Relaxed structures from a DFT study of these cases:
- the reaction O-H* + Hf(NMe2)4 → O-Hf(NMe2)3* + HNMe2 (Hf(NMe2)4 = tetrakis(dimethylamido)hafnium) at a full inhibitor layer of butanethiol (bound by BuSH + OH* → C4H9S* + H2O; 3.3 per nm²) on amorphous HfO2 with 6.7 OH per nm²
- the reaction Hf(NMe2)4 → HfC8H24N4(H)* (in which the surface's O-H bond parts, with what it took from the surface in brackets; Hf(NMe2)4 = tetrakis(dimethylamido)hafnium) at a full inhibitor layer of butanethiol (bound by BuSH + OH* → C4H9S* + H2O; 3.3 per nm²) on amorphous HfO2 with 6.7 OH per nm²
- tetrakis(dimethylamido)hafnium adsorbed on a full inhibitor layer of butanethiol (bound by BuSH + OH* → C4H9S* + H2O; 3.3 per nm²), less one molecule per cell, on amorphous HfO2 with 6.7 OH per nm²
- the reaction [C4H9S]* + Hf(NMe2)4 → NMe2* + [C4H9S]Hf(NMe2)3 (Hf(NMe2)4 = tetrakis(dimethylamido)hafnium) at a full inhibitor layer of butanethiol (bound by BuSH + OH* → C4H9S* + H2O; 3.3 per nm²) on amorphous HfO2 with 6.7 OH per nm²
- tetrakis(dimethylamido)hafnium adsorbed on a full inhibitor layer of butanethiol (bound by BuSH + OH* → C4H9S* + H2O; 3.3 per nm²) on amorphous HfO2 with 6.7 OH per nm²
- the reaction [C4H9S]* + Hf(NMe2)4 → NMe2* + [C4H9S]Hf(NMe2)3 (Hf(NMe2)4 = tetrakis(dimethylamido)hafnium) at a full inhibitor layer of butanethiol (bound by BuSH + OH* → C4H9S* + H2O; 3.3 per nm²), less one molecule per cell, on amorphous HfO2 with 6.7 OH per nm²
- the reaction Hf(NMe2)4 → HfC8H24N4(H)* (in which the surface's O-H bond parts, with what it took from the surface in brackets; Hf(NMe2)4 = tetrakis(dimethylamido)hafnium) at a full inhibitor layer of butanethiol (bound by BuSH + OH* → C4H9S* + H2O; 3.3 per nm²), less one molecule per cell, on amorphous HfO2 with 6.7 OH per nm²
- the reaction O-H* + Hf(NMe2)4 → O-Hf(NMe2)3* + HNMe2 (Hf(NMe2)4 = tetrakis(dimethylamido)hafnium) at a full inhibitor layer of butanethiol (bound by BuSH + OH* → C4H9S* + H2O; 3.3 per nm²), less one molecule per cell, on amorphous HfO2 with 6.7 OH per nm²

They can include metastable forms and reference structures, such as a clean host or a free molecule. Learned potentials proposed many of the starting structures, and made any amorphous part.

A slab (C22H63Hf29N3O59S4), relaxed in r2SCAN+rVV10 with the first 49 atoms held:
180
Lattice="11.0452 0 0 -0.3012 10.8186 0 0 0 35" pbc="T T F"
H 3.936 6.808 6
O 4.147 7.473 6.655
H 0.503 1.544 7.021
H 2.618 3.776 7.005
O 1.034 0.885 7.479
O 1.971 3.436 7.627
H 6.892 8.544 7.691
O 1.544 9.102 7.869
O 9.528 8.735 8.066
Hf 3.057 7.979 8.209
H 4.377 10.627 8.22
O 2.018 6.307 8.3
O 4.565 9.685 8.311
O 6.901 8.257 8.61
Hf -0.088 9.996 8.559
O 10.165 4.413 8.75
Hf 2.333 1.742 8.914
O 4.261 1.958 8.916
Hf 1.026 4.792 8.981
H 6.879 6.044 8.958
O 9.872 0.572 9.287
O 6.962 5.309 9.578
O 7.571 2.533 9.751
Hf 8.725 8.243 9.782
O 1.72 0.124 9.932
Hf 5.617 9.168 10.042
O 1.548 3.061 10.13
Hf 8.717 4.309 10.109
O 3.958 7.954 10.117
Hf 5.618 2.347 10.356
O 9.403 6.454 10.389
O 10.53 9.066 10.431
O 5.564 0.263 10.567
Hf 8.797 1.012 10.78
O 7.66 9.826 10.836
O 0.983 5.385 10.872
O 5.046 4.194 10.951
O 6.887 7.56 10.973
O 9.74 2.813 11.216
Hf 6.206 5.764 11.69
O 1.466 8.172 11.661
Hf 0.733 10.249 11.7
Hf -0.152 6.857 11.828
Hf 0.517 3.438 11.92
O 7.726 4.499 11.956
O 4.279 2.079 12.061
O 6.846 1.814 12.203
Hf 3.387 7.977 12.179
O 5.192 9.052 12.168
O 9.971 0.186 12.259
O 1.005 1.496 12.35
O 4.194 6.157 12.358
O 10.27 5.046 12.606
O 2.809 10.181 12.595
Hf 5.135 0.317 12.688
Hf 7.38 8.705 12.74
Hf 4.042 3.977 12.808
O 9.408 8.122 12.811
O 2.045 4.106 13.136
O 6.823 6.861 13.399
O 6.677 10.441 13.52
Hf 7.405 3.168 13.578
O 5.798 4.37 13.613
O 0.441 9.912 13.723
O 0.407 6.84 13.935
Hf 10.779 1.071 13.989
O -0.042 3.157 14.206
O 8.846 1.78 14.302
O 3.036 8.076 14.292
O 3.795 2.764 14.527
Hf 10.26 5.138 14.588
O 4.429 0.132 14.658
Hf 10.144 8.6 14.753
Hf 2.239 10.073 14.761
O 8.262 4.721 14.851
O 7.874 8.693 14.931
O 6.459 1.858 14.969
H 4.806 7.153 14.975
O 1.572 1.232 15.05
Hf 1.915 3.354 15.055
Hf 7.884 0.218 15.155
O 3.286 5.246 15.175
Hf 7.466 6.629 15.287
O 9.585 10.518 15.349
Hf 1.904 6.813 15.469
O 9.493 6.822 15.593
O 5.355 6.837 15.715
O 0.8 5.001 15.842
O 0.945 8.62 15.827
Hf 4.671 1.723 15.953
H 6.482 3.616 16.485
O 5.543 3.553 16.689
Hf 4.414 5.306 16.848
O 3.071 3.186 16.913
S 2.92 10.686 17.302
S 6.739 0.5 17.405
H 1.224 1.222 17.351
O 2.803 6.6 17.376
H -0.06 6.991 17.537
H 0.587 10.32 17.452
H 2.693 2.948 17.768
S 6.858 6.153 17.755
C 1.515 0.299 17.856
H 7.058 9.045 17.856
H 0.718 4.601 18.123
H 8.739 4.7 18.11
H 10.074 8.399 18.069
H 5.387 9.365 18.325
H 7.194 3.883 18.408
C 10.598 7.491 18.426
C 6.406 9.757 18.365
C 7.762 4.796 18.592
H 9.824 6.827 18.845
H 10.487 1.498 19.051
H 0.898 3.131 19.099
C 0.567 4.187 19.129
H 4.385 2.47 19.208
C 1.291 0.403 19.349
H 10.526 4.159 19.301
H 9.989 10.598 19.271
S 4.426 4.869 19.429
Hf 2.287 6.567 19.404
N 0.595 7.78 19.378
C 10.854 0.645 19.635
H 1.895 1.208 19.782
C 6.873 9.964 19.796
H 1.292 10.294 19.834
H 7.813 10.525 19.794
H 2.848 3.102 19.86
C 3.935 3.182 19.909
H 3.257 9.483 19.896
H 7.871 8.079 19.993
N 1.257 4.96 20.126
C 7.889 5 20.097
H 8.682 5.723 20.322
H 6.145 10.583 20.334
H 6.177 8.013 20.403
H 7.407 2.949 20.516
H 9.12 3.264 20.49
H 6.955 5.422 20.476
C 7.078 8.63 20.508
H 10.317 8.928 20.57
C -0.003 8.107 20.658
C 8.164 3.683 20.817
H 4.353 0.77 20.948
N 3.255 7.611 20.851
C 3.455 9.039 20.875
C 10.575 0.875 21.114
H 10.489 7.248 21.082
H 4.489 9.286 21.153
H 9.504 0.947 21.317
C 4.417 2.879 21.319
H 5.5 3.021 21.358
H 0.757 8.403 21.385
H -0.006 1.803 21.458
C 1.025 4.5 21.47
H 2.801 9.537 21.611
H 10.978 0.061 21.72
H 1.465 3.504 21.657
H -0.049 4.418 21.691
C 4.075 1.459 21.753
H 2.99 1.359 21.873
H 3.986 3.602 22.02
H 3.615 5.91 22.038
C 7.436 8.797 21.977
C 3.739 6.994 22.068
H 8.348 9.389 22.093
H 1.457 5.191 22.197
H 4.812 7.191 22.218
C 8.161 3.845 22.33
H 7.603 7.831 22.457
H 6.638 9.309 22.523
H 8.9 4.586 22.648
H 7.184 4.189 22.682
H 8.39 2.906 22.838
H 5.868 1.106 22.915
C 4.782 1.062 23.041
H 3.206 7.376 22.953
H 4.521 0.048 23.346
H 4.519 1.737 23.858

A slab (C24H70Hf29N4O59S4), relaxed in r2SCAN+rVV10 with the first 49 atoms held:
190
Lattice="11.0452 0 0 -0.3012 10.8186 0 0 0 35" pbc="T T F"
H 3.936 6.808 6
O 4.147 7.473 6.655
H 0.503 1.544 7.021
H 2.618 3.776 7.005
O 1.034 0.885 7.479
O 1.971 3.436 7.627
H 6.892 8.544 7.691
O 1.544 9.102 7.869
O 9.528 8.735 8.066
Hf 3.057 7.979 8.209
H 4.377 10.627 8.22
O 2.018 6.307 8.3
O 4.565 9.685 8.311
O 6.901 8.257 8.61
Hf -0.088 9.996 8.559
O 10.165 4.413 8.75
Hf 2.333 1.742 8.914
O 4.261 1.958 8.916
Hf 1.026 4.792 8.981
H 6.879 6.044 8.958
O 9.872 0.572 9.287
O 6.962 5.309 9.578
O 7.571 2.533 9.751
Hf 8.725 8.243 9.782
O 1.72 0.124 9.932
Hf 5.617 9.168 10.042
O 1.548 3.061 10.13
Hf 8.717 4.309 10.109
O 3.958 7.954 10.117
Hf 5.618 2.347 10.356
O 9.403 6.454 10.389
O 10.53 9.066 10.431
O 5.564 0.263 10.567
Hf 8.797 1.012 10.78
O 7.66 9.826 10.836
O 0.983 5.385 10.872
O 5.046 4.194 10.951
O 6.887 7.56 10.973
O 9.74 2.813 11.216
Hf 6.206 5.764 11.69
O 1.466 8.172 11.661
Hf 0.733 10.249 11.7
Hf -0.152 6.857 11.828
Hf 0.517 3.438 11.92
O 7.726 4.499 11.956
O 4.279 2.079 12.061
O 6.846 1.814 12.203
Hf 3.387 7.977 12.179
O 5.192 9.052 12.168
O 9.975 0.183 12.26
O 1.011 1.491 12.36
O 4.209 6.163 12.381
O 10.274 5.045 12.6
O 2.81 10.183 12.593
Hf 5.138 0.315 12.684
Hf 7.387 8.702 12.736
Hf 4.046 3.974 12.814
O 9.405 8.122 12.81
O 2.049 4.087 13.117
O 6.842 6.856 13.4
O 6.685 10.441 13.513
Hf 7.417 3.172 13.58
O 5.806 4.355 13.614
O 0.448 9.905 13.727
O 0.383 6.858 13.932
Hf 10.786 1.068 13.994
O -0.044 3.161 14.191
O 8.854 1.773 14.304
O 3.005 8.084 14.282
O 3.805 2.75 14.533
Hf 10.28 5.158 14.582
O 4.442 0.125 14.653
Hf 2.25 10.06 14.748
O 8.282 4.744 14.829
H 4.893 6.773 14.798
Hf 10.157 8.588 14.759
O 7.879 8.688 14.93
O 6.481 1.864 14.994
Hf 1.906 3.344 15.039
Hf 7.899 0.2 15.145
O 1.559 1.223 15.084
O 3.278 5.198 15.104
Hf 7.484 6.628 15.29
O 9.591 10.51 15.354
Hf 1.924 6.813 15.506
O 5.381 6.618 15.623
O 9.513 6.829 15.647
O 0.815 5.001 15.833
Hf 4.7 1.73 15.949
O 0.931 8.615 15.87
H 10.658 3.067 16.827
Hf 4.301 5.249 16.83
O 3.033 3.186 16.889
O 5.514 3.491 16.878
H 6.473 3.567 16.869
H 8.268 3.501 16.97
O 2.902 6.592 17.262
S 3.028 10.655 17.261
S 6.762 0.51 17.391
H 9.882 1.589 17.413
H 1.316 1.128 17.516
C 10.092 2.634 17.655
H 9.627 5.44 17.716
H 2.693 3.119 17.791
S 6.755 6.299 17.783
C 8.823 3.43 17.912
H 0.781 10.253 17.879
H 6.079 9.031 18.048
C 1.745 0.286 18.056
H 10.746 2.655 18.53
C 9.113 4.82 18.458
H 8.186 2.884 18.618
C 6.339 9.952 18.573
H 8.399 9.358 18.738
H 2.641 6.75 18.946
H 1.121 8.426 18.944
C 7.896 5.551 19.003
H 3.571 8.85 19.113
H 4.516 2.236 19.16
H 5.504 10.213 19.225
H 9.809 4.709 19.296
C 7.616 9.782 19.38
C 1.899 0.564 19.544
S 3.882 4.527 19.49
H 7.297 4.875 19.618
H 8.218 6.371 19.647
H 2.334 1.561 19.698
H 5.888 3.199 19.658
H 7.981 10.763 19.707
C 4.835 3.005 19.871
H 0.426 7.073 19.855
N 2.531 7.171 19.893
H 4.585 7.641 19.912
C 1.214 7.83 19.856
H 10.936 1.227 20.008
C 3.626 8.163 19.963
H 2.317 10.676 19.972
H -0.19 10.319 20.099
H 0.833 4.627 20.21
C 0.596 0.455 20.33
H 6.96 7.94 20.253
C 7.395 8.885 20.592
H 9.432 8.156 20.737
H 1.094 8.465 20.733
H 4.828 0.408 20.891
H 3.56 8.724 20.899
H 0.237 3.203 21.05
H 5.943 6.003 21.008
H 6.363 1.202 21.189
C 0.475 4.268 21.184
H 6.646 9.346 21.247
C 4.651 2.51 21.295
H 10.574 4.788 21.412
C 8.675 8.624 21.373
C 5.318 1.158 21.522
H 3.582 2.433 21.525
Hf 2.914 5.797 21.657
C 0.852 0.566 21.825
H 9.101 9.557 21.752
H 5.053 3.247 21.995
H 1.401 1.483 22.055
C 6.004 5.806 22.079
N 1.473 4.489 22.207
H 6.626 4.905 22.215
H 8.505 7.965 22.227
H 1.163 10.549 22.175
H 10.974 0.57 22.408
N 4.685 5.64 22.641
H 6.542 6.641 22.554
H 0.205 6.741 22.788
N 2.236 7.276 22.933
C 5.254 0.73 22.982
H 0.48 8.477 22.985
H 5.395 10.563 23.138
H 2.794 9.307 23.217
H 4.218 0.689 23.328
C 0.843 7.479 23.279
H 4.111 8.127 23.338
C 1.036 4.062 23.515
H 5.786 1.441 23.619
H 0.855 2.98 23.557
C 3.055 8.292 23.558
H 0.098 4.558 23.808
C 4.748 5.384 24.063
H 1.788 4.304 24.267
H 5.253 4.431 24.282
H 0.682 7.396 24.365
H 3.745 5.344 24.494
H 5.301 6.176 24.591
H 2.932 8.291 24.654

A slab (C16H46Hf28O59S4), relaxed in r2SCAN+rVV10 with the first 49 atoms held:
153
Lattice="11.0452 0 0 -0.3012 10.8186 0 0 0 30" pbc="T T F"
H 3.936 6.808 6
O 4.147 7.473 6.655
H 0.503 1.544 7.021
H 2.618 3.776 7.005
O 1.034 0.885 7.479
O 1.971 3.436 7.627
H 6.892 8.544 7.691
O 1.544 9.102 7.87
O 9.528 8.735 8.066
Hf 3.057 7.979 8.209
H 4.377 10.627 8.22
O 2.018 6.307 8.3
O 4.565 9.685 8.312
O 6.901 8.257 8.61
Hf -0.088 9.996 8.559
O 10.165 4.413 8.75
Hf 2.333 1.742 8.914
O 4.261 1.958 8.916
Hf 1.026 4.792 8.981
H 6.879 6.044 8.958
O 9.872 0.572 9.287
O 6.962 5.309 9.578
O 7.571 2.533 9.751
Hf 8.725 8.243 9.782
O 1.72 0.124 9.932
Hf 5.617 9.168 10.042
O 1.548 3.061 10.13
Hf 8.717 4.309 10.109
O 3.958 7.954 10.117
Hf 5.618 2.347 10.356
O 9.403 6.454 10.389
O 10.53 9.066 10.431
O 5.564 0.263 10.567
Hf 8.797 1.012 10.78
O 7.66 9.826 10.836
O 0.983 5.385 10.872
O 5.046 4.194 10.951
O 6.887 7.56 10.973
O 9.74 2.813 11.216
Hf 6.206 5.764 11.69
O 1.466 8.172 11.661
Hf 0.733 10.249 11.7
Hf -0.152 6.857 11.828
Hf 0.517 3.438 11.92
O 7.726 4.499 11.956
O 4.279 2.079 12.061
O 6.846 1.814 12.203
Hf 3.387 7.977 12.179
O 5.192 9.052 12.168
O 9.975 0.191 12.26
O 1.011 1.499 12.363
O 4.195 6.157 12.385
O 10.278 5.041 12.606
O 2.807 10.192 12.592
Hf 5.137 0.313 12.686
Hf 7.379 8.701 12.742
Hf 4.038 3.957 12.804
O 9.403 8.124 12.808
O 2.047 4.113 13.157
O 6.84 6.856 13.401
O 6.675 10.441 13.523
Hf 7.401 3.175 13.584
O 5.79 4.365 13.602
O 0.436 9.908 13.724
O 0.386 6.852 13.919
Hf 10.783 1.075 13.997
O -0.036 3.157 14.22
O 8.849 1.784 14.298
O 2.992 8.084 14.253
O 3.808 2.776 14.55
Hf 10.266 5.139 14.592
O 4.431 0.139 14.656
O 8.27 4.741 14.823
H 4.892 6.719 14.823
Hf 10.132 8.601 14.755
Hf 2.233 10.083 14.755
O 7.879 8.691 14.93
O 6.468 1.877 14.983
O 1.564 1.209 15.088
Hf 1.916 3.352 15.088
Hf 7.885 0.224 15.15
O 3.239 5.225 15.284
Hf 7.484 6.629 15.299
Hf 1.885 6.828 15.414
O 9.581 10.523 15.356
O 5.396 6.617 15.646
O 9.516 6.828 15.634
O 0.797 5.015 15.846
O 0.918 8.611 15.844
Hf 4.696 1.714 15.974
H 6.513 3.583 16.84
O 3.075 3.076 16.91
O 5.552 3.512 16.857
Hf 4.381 5.229 16.94
H 8.414 3.726 17.033
O 2.969 6.875 17.216
H 9.954 1.823 17.296
S 3.057 10.573 17.256
S 6.764 0.472 17.415
H 1.147 0.657 17.435
H 10.887 3.334 17.39
H 5.516 9.097 17.686
H 2.758 3.091 17.824
S 6.764 6.264 17.779
C 10.114 2.732 17.88
H 2.948 7.556 17.895
C 8.83 3.539 18.031
H 9.681 5.523 18.12
H 0.865 9.004 18.092
C 1.83 0.212 18.161
H 7.173 9.173 18.287
C 6.214 9.693 18.275
H 9.933 10.488 18.459
H 8.091 2.944 18.58
C 9.057 4.868 18.739
C 0.894 9.815 18.824
H 2.09 0.973 18.903
H 10.507 2.432 18.855
H 9.774 8.069 19.018
C 7.783 5.594 19.142
C 10.512 10.084 19.298
H 5.589 3.366 19.386
S 3.686 4.883 19.354
H 4.776 10.523 19.62
H 4.091 2.509 19.685
H 9.626 4.684 19.66
H 7.124 4.94 19.718
H 1.515 9.479 19.663
C 5.684 9.913 19.68
H 8.023 6.452 19.772
H 4.689 8.002 19.762
C 9.837 8.819 19.813
C 4.645 3.423 19.932
H 10.811 0.037 20.075
H 8.823 9.02 20.167
H 6.411 10.489 20.263
C 5.365 8.599 20.384
H 6.277 8 20.476
H 10.398 8.376 20.64
H 6.624 2.184 21.35
C 4.903 3.472 21.428
H 5.122 1.344 21.66
H 5.455 4.388 21.668
H 3.812 9.383 21.675
C 4.743 8.815 21.756
C 5.683 2.252 21.908
H 3.95 3.542 21.963
H 4.513 7.865 22.241
H 5.415 9.377 22.411
C 5.969 2.286 23.403
H 6.526 1.404 23.725
H 6.556 3.167 23.67
H 5.041 2.322 23.978

A slab (C24H70Hf29N4O59S4), relaxed in r2SCAN+rVV10 with the first 49 atoms held:
190
Lattice="11.0452 0 0 -0.3012 10.8186 0 0 0 35" pbc="T T F"
H 3.936 6.808 6
O 4.147 7.473 6.655
H 0.503 1.544 7.021
H 2.618 3.776 7.005
O 1.034 0.885 7.479
O 1.971 3.436 7.627
H 6.892 8.544 7.691
O 1.544 9.102 7.869
O 9.528 8.735 8.066
Hf 3.057 7.979 8.209
H 4.377 10.627 8.22
O 2.018 6.307 8.3
O 4.565 9.685 8.311
O 6.901 8.257 8.61
Hf -0.088 9.996 8.559
O 10.165 4.413 8.75
Hf 2.333 1.742 8.914
O 4.261 1.958 8.916
Hf 1.026 4.792 8.981
H 6.879 6.044 8.958
O 9.872 0.572 9.287
O 6.962 5.309 9.578
O 7.571 2.533 9.751
Hf 8.725 8.243 9.782
O 1.72 0.124 9.932
Hf 5.617 9.168 10.042
O 1.548 3.061 10.13
Hf 8.717 4.309 10.109
O 3.958 7.954 10.117
Hf 5.618 2.347 10.356
O 9.403 6.454 10.389
O 10.53 9.066 10.431
O 5.564 0.263 10.567
Hf 8.797 1.012 10.78
O 7.66 9.826 10.836
O 0.983 5.385 10.872
O 5.046 4.194 10.951
O 6.887 7.56 10.973
O 9.74 2.813 11.216
Hf 6.206 5.764 11.69
O 1.466 8.172 11.661
Hf 0.733 10.249 11.7
Hf -0.152 6.857 11.828
Hf 0.517 3.438 11.92
O 7.726 4.499 11.956
O 4.279 2.079 12.061
O 6.846 1.814 12.203
Hf 3.387 7.977 12.179
O 5.192 9.052 12.168
O 9.98 0.194 12.256
O 1.017 1.505 12.366
O 4.184 6.152 12.371
O 10.28 5.036 12.605
O 2.805 10.191 12.592
Hf 5.136 0.314 12.684
Hf 7.377 8.702 12.741
Hf 4.032 3.958 12.799
O 9.396 8.124 12.799
O 2.045 4.134 13.183
O 6.83 6.859 13.408
O 6.67 10.444 13.523
Hf 7.394 3.179 13.588
O 5.782 4.373 13.598
O 0.434 9.908 13.717
O 0.376 6.86 13.914
Hf 10.785 1.077 13.995
O -0.028 3.154 14.24
O 3.009 8.074 14.249
O 8.851 1.789 14.283
O 4.422 0.169 14.646
O 3.802 2.796 14.558
Hf 10.264 5.142 14.592
Hf 10.131 8.601 14.749
Hf 2.233 10.096 14.743
O 8.265 4.744 14.819
O 7.882 8.694 14.926
O 6.478 1.899 15.012
H 4.859 7.069 15.044
Hf 7.891 0.23 15.141
O 1.567 1.19 15.09
Hf 1.92 3.35 15.12
Hf 7.479 6.631 15.297
O 3.219 5.202 15.441
Hf 1.886 6.841 15.418
O 9.583 10.527 15.352
O 9.509 6.831 15.629
O 5.433 6.763 15.765
O 0.906 8.622 15.838
O 0.777 5.027 15.862
Hf 4.691 1.739 15.986
H 6.45 3.623 16.832
O 3.021 2.925 16.945
O 5.491 3.551 16.871
H 8.576 3.599 16.909
Hf 4.393 5.347 17.045
O 3.044 7.144 17.098
H 10.044 1.632 17.238
S 3.105 10.506 17.243
H 1.078 0.26 17.444
S 6.77 0.457 17.385
H -0.024 3.103 17.429
H 3.179 8.029 17.469
C 10.189 2.526 17.848
H 2.695 2.685 17.817
S 6.874 6.211 17.839
C 8.929 3.38 17.924
H 7.217 9.077 17.991
H 1.694 4.711 18.116
H 9.776 5.369 18.108
C 1.855 0.003 18.166
H 5.47 9.239 18.167
H 1.142 8.733 18.312
H 8.133 2.803 18.408
C 6.425 9.731 18.359
C 9.149 4.68 18.688
H 2.015 0.865 18.821
H 10.495 2.194 18.845
N 3.593 5.17 18.946
H 10.085 9.935 18.878
C 2.148 5.053 19.049
C 1.161 9.599 18.98
C 7.864 5.364 19.128
H 1.678 6.025 19.28
H 9.714 4.454 19.604
H 7.19 4.641 19.598
C -0.205 9.728 19.646
H 10.397 7.609 19.72
H 1.929 9.401 19.739
H 1.867 4.351 19.847
C 6.614 10.034 19.834
H 8.089 6.138 19.866
H 7.552 10.589 19.962
C 4.085 5.9 20.086
H 5.174 5.922 20.11
H 3.713 6.944 20.105
H 5.812 10.7 20.17
H 7.416 8.099 20.288
H -0.213 10.589 20.326
C 10.476 8.458 20.405
H 5.706 8.244 20.624
H 0.996 2.205 20.674
S 5.543 2.754 20.679
C 6.66 8.778 20.695
H 7.824 2.046 20.764
H 9.525 8.557 20.931
H 3.739 5.444 21.032
H 0.199 8.214 21.144
H 2.373 1.244 21.217
C 7.073 2.204 21.544
C 1.604 1.947 21.555
H 0.549 4.359 21.649
H 6.881 1.236 22.012
N 2.2 3.131 22.136
H 7.861 4.133 22.096
C 6.976 9.097 22.15
H 7.896 9.683 22.232
H 0.945 1.418 22.261
H 5.958 5.899 22.425
C 1.198 4.111 22.503
C 7.588 3.189 22.581
H 6.174 9.688 22.602
H 9.617 2.475 22.704
Hf 4.156 3.217 22.659
H 7.102 8.193 22.749
H 3.664 0.241 22.82
H 1.67 5.04 22.834
H 4.8 7.005 23.176
H 6.789 3.437 23.294
H 0.55 3.747 23.311
C 5.378 6.081 23.331
C 8.768 2.643 23.377
N 4.518 4.957 23.615
C 4.085 0.383 23.819
H 8.499 1.661 23.784
H 4.602 10.476 23.933
N 4.563 1.74 23.997
H 9.433 4.565 24.131
H 6.083 6.269 24.156
C 9.168 3.576 24.512
H 3.309 0.116 24.552
C 3.733 5.139 24.82
H 3.07 6.014 24.752
H 3.098 4.263 25.008
H 10.023 3.193 25.072
H 8.34 3.705 25.213
H 6.128 1.249 25.328
C 5.24 1.898 25.266
H 5.571 2.93 25.404
H 4.371 5.271 25.707
H 4.589 1.635 26.114

A slab (C14H43Hf28NO59S3), relaxed in r2SCAN+rVV10 with the first 49 atoms held:
148
Lattice="11.0452 0 0 -0.3012 10.8186 0 0 0 35" pbc="T T F"
H 3.936 6.808 6
O 4.147 7.473 6.655
H 0.503 1.544 7.021
H 2.618 3.776 7.005
O 1.034 0.885 7.479
O 1.971 3.436 7.627
H 6.892 8.544 7.691
O 1.544 9.102 7.869
O 9.528 8.735 8.066
Hf 3.057 7.979 8.209
H 4.377 10.627 8.22
O 2.018 6.307 8.3
O 4.565 9.685 8.311
O 6.901 8.257 8.61
Hf -0.088 9.996 8.559
O 10.165 4.413 8.75
Hf 2.333 1.742 8.914
O 4.261 1.958 8.916
Hf 1.026 4.792 8.981
H 6.879 6.044 8.958
O 9.872 0.572 9.287
O 6.962 5.309 9.578
O 7.571 2.533 9.751
Hf 8.725 8.243 9.782
O 1.72 0.124 9.932
Hf 5.617 9.168 10.042
O 1.548 3.061 10.13
Hf 8.717 4.309 10.109
O 3.958 7.954 10.117
Hf 5.618 2.347 10.356
O 9.403 6.454 10.389
O 10.53 9.066 10.431
O 5.564 0.263 10.567
Hf 8.797 1.012 10.78
O 7.66 9.826 10.836
O 0.983 5.385 10.872
O 5.046 4.194 10.951
O 6.887 7.56 10.973
O 9.74 2.813 11.216
Hf 6.206 5.764 11.69
O 1.466 8.172 11.661
Hf 0.733 10.249 11.7
Hf -0.152 6.857 11.828
Hf 0.517 3.438 11.92
O 7.726 4.499 11.956
O 4.279 2.079 12.061
O 6.846 1.814 12.203
Hf 3.387 7.977 12.179
O 5.192 9.052 12.168
O 9.967 0.19 12.262
O 1.005 1.5 12.36
O 4.183 6.154 12.368
O 10.279 5.032 12.608
O 2.803 10.186 12.593
Hf 5.132 0.317 12.684
Hf 7.38 8.714 12.737
Hf 4.022 3.96 12.798
O 9.399 8.121 12.797
O 2.039 4.136 13.188
O 6.842 6.866 13.396
O 6.66 10.447 13.543
Hf 7.379 3.185 13.594
O 5.774 4.389 13.603
O 0.423 9.898 13.712
O 0.39 6.847 13.908
Hf 10.774 1.073 13.994
O 8.837 1.796 14.288
O -0.028 3.143 14.259
O 3.033 8.06 14.258
O 3.796 2.78 14.531
O 4.419 0.165 14.648
Hf 10.274 5.125 14.592
Hf 10.126 8.607 14.743
Hf 2.226 10.09 14.74
O 8.27 4.747 14.818
O 7.894 8.697 14.916
O 6.463 1.928 15.039
H 4.877 7.299 15.024
O 1.574 1.163 15.059
Hf 1.933 3.318 15.147
Hf 7.871 0.259 15.159
Hf 7.496 6.654 15.278
Hf 1.884 6.827 15.405
O 9.57 10.534 15.354
O 3.264 5.2 15.452
O 9.518 6.83 15.619
O 5.449 6.958 15.734
O 0.909 8.596 15.822
O 0.806 5.032 15.858
Hf 4.632 1.723 15.998
O 5.4 3.612 16.843
H 6.361 3.624 16.765
O 2.888 2.697 16.942
H 8.522 3.636 16.945
Hf 4.466 5.502 16.98
H 10.073 1.733 17.213
O 3.021 7.11 17.161
S 3.074 10.433 17.228
H 1.148 0.459 17.417
S 6.737 0.494 17.429
H -0.032 3.231 17.385
H 3.124 8.023 17.484
H 3.067 3.385 17.648
H 5.561 9.09 17.679
C 10.212 2.629 17.824
S 6.886 6.284 17.82
C 8.93 3.443 17.944
C 1.841 0.032 18.143
H 9.761 5.441 18.062
H 0.898 8.813 18.107
C 6.207 9.716 18.295
H 7.183 9.232 18.352
H 8.178 2.852 18.478
H 9.973 10.332 18.488
H 1.646 5.65 18.574
N 3.547 4.747 18.721
C 9.154 4.762 18.673
H 10.563 2.301 18.806
C 0.93 9.635 18.825
H 2.096 0.819 18.856
H 9.781 7.91 18.969
C 7.877 5.453 19.118
H 5.23 3.597 19.272
C 2.288 5.174 19.314
C 10.552 9.9 19.313
H 9.738 4.564 19.581
H 7.212 4.744 19.616
H 4.712 10.539 19.588
C 4.309 3.988 19.707
H 1.746 4.311 19.728
H 4.541 8.046 19.652
H 1.563 9.311 19.661
C 5.606 9.912 19.676
H 8.104 6.249 19.829
C 9.87 8.625 19.793
H 3.729 3.129 20.08
H 2.444 5.886 20.138
H 10.558 10.651 20.111
H 8.865 8.822 20.175
C 5.224 8.583 20.322
H 6.313 10.454 20.314
H 6.112 7.948 20.412
H 4.568 4.605 20.58
H 10.443 8.143 20.59
H 3.66 9.367 21.597
C 4.568 8.766 21.683
H 4.293 7.808 22.127
H 5.238 9.278 22.378

A molecule (C10H27HfN3S), relaxed in r2SCAN+rVV10:
42
C10H27HfN3S
C -3.707 0.54 -3.241
C -2.574 1.477 -2.844
C -1.29 0.726 -2.506
C -0.177 1.653 -2.048
S 1.391 0.776 -1.66
H -3.432 -0.058 -4.112
H -3.941 -0.153 -2.428
H -4.618 1.088 -3.485
H -2.879 2.079 -1.98
H -2.378 2.187 -3.655
H -1.487 -0.011 -1.719
H -0.949 0.159 -3.378
H -0.5 2.238 -1.183
H 0.07 2.369 -2.835
Hf 1.021 -0.194 0.578
C -1.756 -1.715 0.962
N -0.941 -0.524 0.91
C -1.721 0.686 1.093
H -2.526 -1.712 0.176
H -1.139 -2.605 0.828
H -2.275 -1.807 1.926
H -1.076 1.574 1.069
H -2.24 0.693 2.062
H -2.479 0.811 0.306
C 1.631 -2.882 -0.408
N 2.064 -1.912 0.581
C 3.193 -2.372 1.356
H 0.795 -2.488 -0.999
H 1.297 -3.819 0.059
H 2.434 -3.123 -1.117
H 3.489 -1.614 2.082
H 2.955 -3.293 1.906
H 4.058 -2.591 0.714
C 3.134 1.447 1.818
N 1.772 0.992 2.029
C 1.183 1.552 3.223
H 3.553 1.011 0.904
H 3.188 2.539 1.705
H 3.789 1.161 2.652
H 0.166 1.18 3.36
H 1.76 1.283 4.118
H 1.142 2.651 3.181
